Relaxed structures: P21/c Sr2B2O5(101) on R-3c Al2O3(01-12)

1 cell of Sr2B2O5(101) on 3 of Al2O3(01-12), with [010] along [01-1-1]; the film is strained by −1.8% and −4.1% in the plane and +3.4% along its normal. The learned potential PET-MAD placed the film on the substrate, for up to three pairs of terminations. DFT then relaxed up to 6 Å on each side of the interface, with the rest of the substrate held and the rest of the film rigid, and the same atoms of each slab alone.

The interface (60 Al, 24 B, 150 O and 24 Sr atoms), relaxed in r2SCAN+rVV10:
258
Lattice="0 5.1145 0 -14.2472 0 0 0 0 50.4" pbc="T T F"
O -11.106 1.017 7.016
O -6.357 1.017 7.016
O -1.608 1.017 7.016
O -10.264 3.575 7.017
O -5.515 3.575 7.017
O -0.766 3.575 7.017
Al -9.633 0.123 7.424
Al -4.884 0.123 7.424
Al -0.135 0.123 7.424
Al -11.737 2.68 7.424
Al -6.988 2.68 7.424
Al -2.239 2.68 7.424
O -13.317 1.597 7.93
O -8.568 1.597 7.93
O -3.819 1.597 7.93
O -12.803 4.154 7.93
O -8.053 4.154 7.93
O -3.304 4.154 7.93
Al -11.89 0.474 8.705
Al -7.141 0.474 8.705
Al -2.392 0.474 8.705
Al -14.229 3.032 8.706
Al -9.48 3.032 8.706
Al -4.731 3.032 8.706
O -11.137 2.291 9.155
O -6.388 2.291 9.155
O -1.639 2.291 9.155
O -10.233 4.849 9.155
O -5.484 4.849 9.155
O -0.735 4.849 9.155
O -12.609 0.562 10.431
O -7.86 0.562 10.431
O -3.111 0.562 10.431
O -13.511 3.118 10.432
O -8.762 3.118 10.432
O -4.013 3.118 10.432
Al -11.872 2.348 10.817
Al -7.122 2.348 10.817
Al -2.373 2.348 10.817
Al -9.499 4.905 10.818
Al -4.75 4.905 10.818
Al -0.001 4.905 10.818
O -10.418 1.233 11.525
O -5.669 1.233 11.525
O -0.92 1.233 11.525
O -10.953 3.791 11.525
O -6.203 3.791 11.525
O -1.454 3.791 11.525
Al -11.873 0.119 12.233
Al -7.124 0.119 12.233
Al -2.374 0.119 12.233
Al -9.498 2.676 12.233
Al -4.749 2.676 12.233
Al 0 2.676 12.233
O -12.6 1.909 12.588
O -7.851 1.909 12.588
O -3.102 1.909 12.588
O -13.52 4.466 12.588
O -8.771 4.466 12.588
O -4.022 4.466 12.588
O -11.145 0.206 13.934
O -6.396 0.206 13.934
O -1.647 0.206 13.934
O -10.225 2.763 13.934
O -5.476 2.763 13.934
O -0.727 2.763 13.934
Al -11.873 1.996 14.289
Al -7.124 1.996 14.289
Al -2.374 1.996 14.289
Al -9.498 4.553 14.289
Al -4.749 4.553 14.289
Al 0 4.553 14.289
O -13.327 0.881 14.997
O -8.578 0.881 14.997
O -3.829 0.881 14.997
O -12.793 3.438 14.997
O -8.044 3.438 14.997
O -3.295 3.438 14.997
Al -9.498 2.323 15.705
Al -4.749 2.323 15.705
Al 0 2.323 15.705
Al -11.873 4.881 15.705
Al -7.124 4.881 15.705
Al -2.374 4.881 15.705
O -11.145 1.556 16.06
O -6.396 1.556 16.06
O -1.647 1.556 16.06
O -10.225 4.114 16.06
O -5.476 4.114 16.06
O -0.727 4.114 16.06
O -13.52 2.411 17.406
O -8.771 2.411 17.406
O -4.022 2.411 17.406
O -12.6 4.968 17.406
O -7.851 4.968 17.406
O -3.102 4.968 17.406
Al -11.873 1.643 17.761
Al -7.124 1.643 17.761
Al -2.374 1.643 17.761
Al -9.498 4.201 17.761
Al -4.749 4.201 17.761
Al 0 4.201 17.761
O -10.957 3.084 18.45
O -6.205 3.086 18.447
O -10.424 0.521 18.457
O -5.668 0.527 18.452
O -0.917 0.532 18.458
O -1.454 3.086 18.462
Al -9.506 1.963 19.147
Al -4.739 1.967 19.142
Al -14.244 1.975 19.203
Al -11.878 4.517 19.192
Al -7.134 4.516 19.159
Al -2.363 4.531 19.167
O -7.864 1.19 19.538
O -8.777 3.755 19.544
O -4.022 3.768 19.546
O -12.611 1.191 19.579
O -3.102 1.209 19.562
O -13.503 3.747 19.597
O -10.256 2.023 20.8
O -5.499 2.028 20.79
O -6.42 4.586 20.842
O -1.625 4.605 20.821
O -0.678 2.037 20.885
O -11.172 4.556 20.875
Al -7.112 1.216 21.24
Al -9.531 3.835 21.24
Al -4.793 3.868 21.231
Al -11.937 1.246 21.309
Al -2.303 1.316 21.26
Al -14.205 3.802 21.363
O -8.549 0.128 22.01
O -3.866 0.137 22.044
O -8.035 2.658 21.973
O -3.323 2.724 21.993
O -13.293 0.15 22.172
O -12.77 2.686 22.237
Al -9.525 1.629 22.429
Al -4.838 1.663 22.437
Al -2.273 4.215 22.495
Al -7.151 4.129 22.727
Al -11.749 4.184 22.787
O -10.969 0.735 22.9
Al -0.181 1.651 22.931
O -5.511 3.299 22.939
O -6.275 0.754 22.991
O -1.734 0.767 22.965
O -10.208 3.236 22.99
O -0.837 3.359 22.972
O -7.611 4.049 24.511
O -14.045 1.553 24.714
Sr -11.723 1.658 24.815
O -11.768 4.231 24.871
Sr -5.199 4.628 24.901
B -8.132 4.881 25.438
B -10.542 4.06 25.511
O -9.569 5.098 25.464
B -0.626 1.253 25.76
O -1.78 2.089 25.937
B -3.146 1.872 26.097
O -3.974 2.96 26.073
O -7.375 0.419 26.369
O -3.692 0.667 26.42
O -10.405 3.046 26.395
O -0.293 0.339 26.688
Sr -5.66 1.819 27.53
Sr -12.876 3.847 27.53
Sr -2.24 4.231 27.63
Sr -9.524 1.152 27.79
O -0.451 2.959 28.923
O -11.406 0.032 28.964
O -11.692 2.372 29.122
B -12.185 1.133 29.181
B -0.523 1.631 29.178
O -6.38 3.492 29.235
O -4.065 3.523 29.178
O -8.486 2.592 29.297
B -7.775 3.74 29.318
B -5.174 4.264 29.33
O -13.56 0.851 29.354
O -1.646 0.912 29.428
O -5.273 0.487 29.499
O -8.341 4.927 29.534
Sr -10.309 3.62 30.674
Sr -3.522 1.698 30.807
Sr -7.157 1.309 30.966
Sr -0.367 4.507 31.101
O -5.39 2.501 32.294
O -2.319 3.223 32.254
O -9.001 2.028 32.42
B -5.48 3.836 32.45
B -12.71 1.861 32.533
O -11.313 2.085 32.475
O -13.45 2.99 32.488
B -2.899 4.409 32.488
O -4.297 4.633 32.531
O -2.184 0.434 32.555
B -10.124 1.291 32.569
O -6.611 4.572 32.597
O -10.181 5.07 32.731
O -13.26 0.665 32.764
Sr -0.997 1.957 33.929
Sr -8.442 3.873 34.065
Sr -12.072 4.256 34.208
Sr -5.27 1.054 34.343
O -7.253 2.348 35.508
O -10.332 3.057 35.54
B -7.804 1.153 35.741
B -10.389 1.723 35.706
O -4.083 2.574 35.723
O -1.971 3.489 35.74
O -13.904 3.556 35.677
O -7.065 0.024 35.786
O -9.201 0.928 35.801
B -3.369 3.715 35.784
B -0.789 4.289 35.823
O -11.513 0.987 35.857
O -0.88 0.509 35.978
O -3.951 4.9 36.015
Sr -5.899 3.62 37.172
Sr -13.36 1.698 37.305
Sr -2.747 1.309 37.465
Sr -10.205 4.507 37.599
O -12.143 3.26 38.67
O -1.014 2.522 38.774
O -6.93 2.053 38.942
O -4.614 2.113 38.862
B -1.087 3.862 38.925
B -12.734 4.429 38.91
O -14.141 4.651 38.868
B -5.694 1.316 39.04
O -12.059 0.477 39.056
B -8.333 1.796 39.058
O -9.092 2.912 39.057
O -2.187 4.603 39.18
O -5.681 5.094 39.218
O -8.837 0.58 39.288
Sr -10.945 1.989 40.559
Sr -7.503 4.162 40.594
Sr -0.478 1.114 40.728
Sr -3.975 3.758 40.664
O -13.392 2.959 41.629
O -11.404 4.224 41.648
O -4.366 0.83 41.94
O -5.967 2.654 41.932
O -2.446 2.303 41.979
B -12.76 4.123 41.997
B -5.68 1.343 42.103
B -3.011 1.083 42.154
O -9.236 3.663 42.298
B -10.19 4.631 42.266
O -2.234 0.002 42.376
O -6.632 0.437 42.436
O -10.009 0.794 42.626
O -13.434 5.104 42.635
Sr -0.866 3.528 43.257
Sr -8.122 1.958 43.359

The strained slab of P21/c Sr2B2O5(101) alone (24 B, 60 O and 24 Sr atoms), relaxed in r2SCAN+rVV10:
108
Lattice="0 5.1145 0 -14.2472 0 0 0 0 32" pbc="T T F"
Sr -12.406 1.03 6.806
Sr -5.405 4.603 6.88
O -7.09 3.012 7.449
O -10.525 2.217 7.49
O -13.897 2.578 7.666
O -4.071 3 7.763
B -10.34 3.488 7.875
O -11.29 4.462 7.885
B -0.606 1.677 8.009
B -3.281 1.923 7.975
O -1.921 2.195 8.123
B -7.759 3.982 8.115
O -0.316 0.37 8.208
O -3.833 0.702 8.17
O -7.114 0.017 8.514
O -9.113 3.895 8.461
Sr -5.813 1.899 9.412
Sr -13.038 3.951 9.549
Sr -2.319 4.35 9.463
Sr -9.602 0.988 9.577
O -11.69 2.404 10.81
O -0.616 3.017 10.901
O -4.111 3.501 10.938
O -11.457 0.075 11.107
B -12.206 1.198 11.075
B -0.604 1.679 11.084
O -8.472 2.51 11.053
O -13.612 0.949 11.19
B -7.807 3.676 11.221
B -5.207 4.249 11.203
O -5.278 0.474 11.347
O -1.685 0.882 11.254
O -6.398 3.461 11.282
O -8.405 4.843 11.464
Sr -10.333 3.6 12.534
Sr -3.547 1.677 12.668
Sr -7.181 1.288 12.827
Sr -0.391 4.486 12.962
O -2.343 3.202 14.115
O -5.415 2.48 14.155
O -9.025 2.007 14.28
O -11.338 2.064 14.336
O -13.475 2.969 14.348
B -5.505 3.815 14.31
B -2.923 4.388 14.349
O -2.209 0.413 14.415
B -10.149 1.27 14.43
B -12.734 1.84 14.393
O -4.321 4.612 14.391
O -6.635 4.551 14.457
O -13.285 0.644 14.624
O -10.206 5.049 14.591
Sr -1.021 1.936 15.789
Sr -8.467 3.852 15.926
Sr -12.096 4.235 16.069
Sr -5.294 1.033 16.204
O -7.277 2.327 17.368
O -10.357 3.036 17.401
O -13.928 3.535 17.538
O -7.09 0.003 17.646
B -7.829 1.133 17.602
B -10.414 1.702 17.566
O -4.108 2.553 17.584
O -1.996 3.468 17.6
B -3.394 3.694 17.644
O -9.226 0.907 17.662
O -11.538 0.966 17.718
B -0.814 4.268 17.683
O -0.905 0.488 17.838
O -3.975 4.879 17.876
Sr -5.924 3.6 19.032
Sr -13.384 1.677 19.166
Sr -2.772 1.288 19.325
Sr -10.229 4.486 19.46
O -12.168 3.239 20.53
O -1.038 2.502 20.634
O -4.639 2.092 20.723
O -14.165 4.63 20.728
O -6.955 2.032 20.802
B -1.112 3.841 20.785
B -12.759 4.408 20.77
O -12.084 0.456 20.916
B -5.718 1.295 20.901
B -8.358 1.775 20.918
O -9.117 2.891 20.918
O -2.211 4.582 21.041
O -8.861 0.559 21.149
O -5.706 5.073 21.078
Sr -10.969 1.968 22.419
Sr -3.999 3.737 22.525
Sr -7.528 4.142 22.454
Sr -0.503 1.093 22.589
O -13.416 2.938 23.489
O -11.428 4.203 23.509
O -4.391 0.809 23.8
O -2.471 2.282 23.839
O -5.991 2.633 23.793
B -12.784 4.102 23.857
B -3.036 1.062 24.014
B -5.704 1.322 23.964
B -10.215 4.61 24.126
O -9.26 3.642 24.159
O -2.258 5.095 24.236
O -6.656 0.416 24.297
O -10.034 0.773 24.487
O -13.459 5.083 24.496
Sr -0.89 3.507 25.118
Sr -8.146 1.937 25.219
